Relaxed point defects in Li2SiTe3 (Cc)

Each is one defect in a periodic cell, named by the atoms that it adds and removes. Nearby atoms may have rearranged, and its site needn't be the most stable one. Unless it was free, the lattice is the bulk crystal's, which may come from another functional.

Li in place of one Te atom (Li17Si8Te23, charge +3), loosely relaxed in r2SCAN:
48
Lattice="-5.7308 6.8184 6.7768 -5.7308 -6.8184 6.7768 9.1311 6.8184 7.5129" pbc="T T T"
Li -1.184 -1.429 3.295
Li -1.365 3.232 3.623
Te -2.389 0.709 4.522
Te 1.266 3.065 4.588
Li -1.186 -1.521 6.414
Li -0.996 2.214 6.389
Li -5.338 3.435 6.834
Si -1.835 5.87 7.136
Li 1.789 3.405 7.335
Si 5.652 5.73 7.602
Te 0.617 5.995 7.667
Te -6.476 -3.058 7.769
Te -2.799 3.7 7.773
Te 8.051 5.673 8.182
Te 0.604 0.915 8.288
Te 4.287 3.804 8.36
Te 4.517 7.859 8.546
Si -6.749 1.114 10.422
Li 0.311 5.554 10.402
Li -2.932 3.539 10.482
Si -3.033 7.952 10.651
Li 0.681 10.297 10.773
Si 0.741 1.061 10.892
Te -4.34 1.221 10.928
Li 4.364 3.368 11.041
Si 4.447 7.838 11.129
Te -7.964 -0.953 11.336
Te -7.957 3.129 11.282
Te -0.669 7.981 11.309
Te 3.129 1.012 11.458
Te -0.461 3.119 11.573
Te -4.195 5.823 11.575
Te 3.261 9.896 11.746
Li -3.465 -1.211 11.797
Te -0.549 -0.987 11.836
Te 2.992 5.772 11.772
Li -6.367 1.934 13.251
Li -3.616 1.553 13.866
Li -0.635 8.259 14.022
Li 3.439 1.188 14.131
Si -3.74 5.74 14.136
Li 0.002 3.368 14.236
Si 2.63 5.885 14.232
Te -8.863 1.105 14.818
Te -5.112 3.773 14.823
Te -1.364 5.716 14.773
Te 2.106 8.046 15.317
Li -1.515 5.453 17.501

Li in place of one Te atom (Li17Si8Te23, charge -1), relaxed in r2SCAN:
48
Lattice="-5.7308 6.8184 6.7768 -5.7308 -6.8184 6.7768 9.1311 6.8184 7.5129" pbc="T T T"
Li -0.925 -1.413 3.49
Li -0.74 3.41 3.635
Te -2.055 1.035 4.193
Te 1.663 3.146 4.748
Li -5.468 3.262 6.849
Si -5.43 -1.126 6.938
Li -2.148 1.498 6.953
Si -1.959 6.173 7.088
Li 1.782 3.448 7.373
Si 5.689 5.708 7.569
Te -6.49 -3.265 7.679
Te -3.076 -1.031 7.661
Te -3.066 3.948 7.836
Te 0.475 5.786 7.757
Li -3.983 7.534 8.04
Te 0.586 0.931 8.246
Te 4.424 3.697 8.247
Te 4.481 7.83 8.439
Si -6.526 0.996 10.39
Li 0.461 5.574 10.446
Si -2.977 7.939 10.436
Li -3.187 -1.343 10.454
Li -2.86 3.551 10.499
Si 0.875 1.033 10.792
Li 0.875 10.162 10.829
Li 4.507 3.435 10.933
Te -4.144 1.169 11.04
Si 4.704 7.888 11.035
Te -7.824 3.015 11.083
Te -7.716 -1.088 11.205
Te -0.558 7.936 11.261
Te 3.264 1.044 11.426
Te -0.301 3.082 11.59
Te -4.092 5.835 11.633
Te 3.489 9.95 11.661
Te -0.361 -1.037 11.761
Te 3.355 5.832 11.886
Li -7.307 3.666 13.617
Li -4.003 1.233 13.804
Li 2.117 1.319 13.792
Li -0.386 8.144 13.924
Si -3.822 5.67 14.159
Li -0.036 3.508 14.314
Te -1.427 5.779 14.815
Te -4.959 3.594 14.919
Te 2.386 12.462 14.974
Te 2.355 7.728 15.309
Li -1.164 5.528 17.534

Li in place of one Si atom (Li17Si7Te24, charge -3), relaxed in r2SCAN:
48
Lattice="-5.7308 6.8184 6.7768 -5.7308 -6.8184 6.7768 9.1311 6.8184 7.5129" pbc="T T T"
Li -1.228 -1.321 3.5
Te -2.31 1.076 4.163
Te 1.517 3.092 4.534
Li -5.698 3.303 6.846
Li -2.078 1.151 6.916
Li -5.269 -1.098 7.107
Si -1.903 5.753 7.122
Li 1.831 3.404 7.193
Si 5.595 5.732 7.504
Te -3.101 3.673 7.766
Te 0.482 5.719 7.815
Te -2.751 -1.175 7.869
Te -3.144 7.842 8.053
Te 0.765 0.979 8.207
Te 4.352 3.682 8.151
Te 7.958 5.683 8.219
Te 4.313 7.805 8.309
Li -6.739 -3.495 10.13
Li -3.201 -1.243 10.407
Si -6.686 1.253 10.401
Li -2.89 3.434 10.452
Li 0.78 5.597 10.564
Si -2.895 7.917 10.639
Li 0.793 10.298 10.714
Si 0.923 1.078 10.779
Li 4.443 3.576 10.919
Si 4.447 7.823 10.952
Te -4.289 1.207 11.102
Te -7.807 -0.952 11.318
Te -0.516 7.951 11.303
Te -0.326 3.138 11.373
Te -7.939 3.174 11.373
Te 3.282 1.068 11.502
Te -4.105 5.811 11.541
Te 3.334 9.97 11.627
Te -0.43 -0.959 11.689
Te 3.211 5.876 11.873
Li -3.977 1.173 13.772
Li -7.383 3.391 14.022
Li -0.118 3.247 14.099
Si -3.693 5.699 14.125
Li -0.166 8.131 14.138
Li 3.131 1.371 14.3
Te -1.294 5.669 14.707
Te -4.787 3.581 14.791
Te 2.224 3.698 15.088
Te 2.298 7.885 15.448
Li -1.258 5.493 17.47

Li in place of one Si atom (Li17Si7Te24, charge -2, atomic moments summing to 0.6 μB), relaxed in r2SCAN:
48
Lattice="-5.7308 6.8184 6.7768 -5.7308 -6.8184 6.7768 9.1311 6.8184 7.5129" pbc="T T T"
Li -1.108 -1.393 3.374
Li -0.97 3.379 3.764
Te -2.291 0.921 4.205
Te 1.69 3.254 4.476
Li -5.709 3.172 6.874
Li -5.551 -1.288 7.043
Li -1.916 1.388 7.05
Li 1.82 3.459 7.172
Si -1.902 5.812 7.156
Te -2.947 -1.003 7.381
Si 5.582 5.697 7.496
Te -3.127 3.751 7.822
Te 0.485 5.767 7.807
Te 4.334 3.664 8.142
Te 7.964 5.609 8.14
Te -3.146 7.888 8.073
Te 0.759 1.006 8.248
Te 4.313 7.765 8.345
Li -3.046 -1.175 10.075
Si -6.646 1.186 10.377
Li -2.882 3.461 10.512
Li 0.727 5.594 10.518
Si -2.849 7.976 10.648
Li 0.855 10.285 10.724
Si 0.953 1.114 10.832
Li 4.528 3.552 10.886
Te -4.225 1.133 11.019
Si 4.427 7.759 10.967
Te -7.833 3.166 11.299
Te -0.476 7.946 11.311
Te -7.84 -0.932 11.373
Te 3.316 1.1 11.533
Te -0.304 3.161 11.454
Te -4.118 5.897 11.548
Te 3.392 9.927 11.65
Te -0.385 -0.947 11.671
Te 3.157 5.793 11.788
Li -4.001 1.228 13.731
Li -7.463 3.481 13.957
Si -3.74 5.722 14.126
Li -0.218 8.134 14.124
Li -0.159 3.261 14.183
Li 3.16 1.306 14.324
Te -1.356 5.7 14.732
Te -4.883 3.623 14.789
Te 2.221 7.753 15.443
Te 2.102 3.437 15.469
Li -1.262 5.492 17.485

Si in place of one Li atom (Li15Si9Te24, charge +3), relaxed in r2SCAN:
48
Lattice="-5.7308 6.8184 6.7768 -5.7308 -6.8184 6.7768 9.1311 6.8184 7.5129" pbc="T T T"
Li -1.136 -1.546 3.605
Te -2.106 1.344 4.229
Te 1.489 3.211 4.348
Si -5.4 -1.044 6.943
Li -5.593 3.407 6.904
Li -1.941 1.344 7.152
Li 1.663 3.398 7.212
Si -1.821 5.627 7.211
Te -3.004 -1.185 7.464
Si 5.54 5.709 7.592
Te 0.541 5.78 7.796
Te -3.095 3.671 7.949
Te 4.219 3.69 8.1
Te 0.65 1.02 8.332
Te 7.86 5.623 8.406
Te 4.278 7.806 8.476
Si -6.627 -3.352 10.227
Li -2.819 -1.238 10.219
Si -6.386 0.976 10.335
Si -3.05 7.794 10.452
Li 0.555 5.691 10.575
Li 4.578 3.396 10.738
Li -2.791 3.531 10.67
Si 0.939 1.161 10.923
Te -4.041 1.045 11.014
Si 4.521 8.045 11.012
Te -7.755 -1.164 11.208
Te -7.861 2.752 11.183
Te -0.74 8.117 11.18
Te 3.312 1.142 11.592
Te -0.23 3.237 11.606
Te -4.254 5.832 11.57
Te 3.296 10.038 11.734
Te -0.363 -0.897 11.794
Te 3.437 5.837 11.879
Li -4.081 1.342 13.757
Li -7.463 3.232 13.819
Li -0.41 8.204 13.918
Si -3.82 5.794 14.156
Li 3.328 1.022 14.289
Li -0.343 3.364 14.297
Te -8.906 0.943 14.648
Te -1.421 5.819 14.702
Te -4.994 3.717 14.791
Te 2.393 3.623 15.189
Te 2.376 7.758 15.314
Li -1.465 5.577 17.412
Li -4.971 3.573 17.478
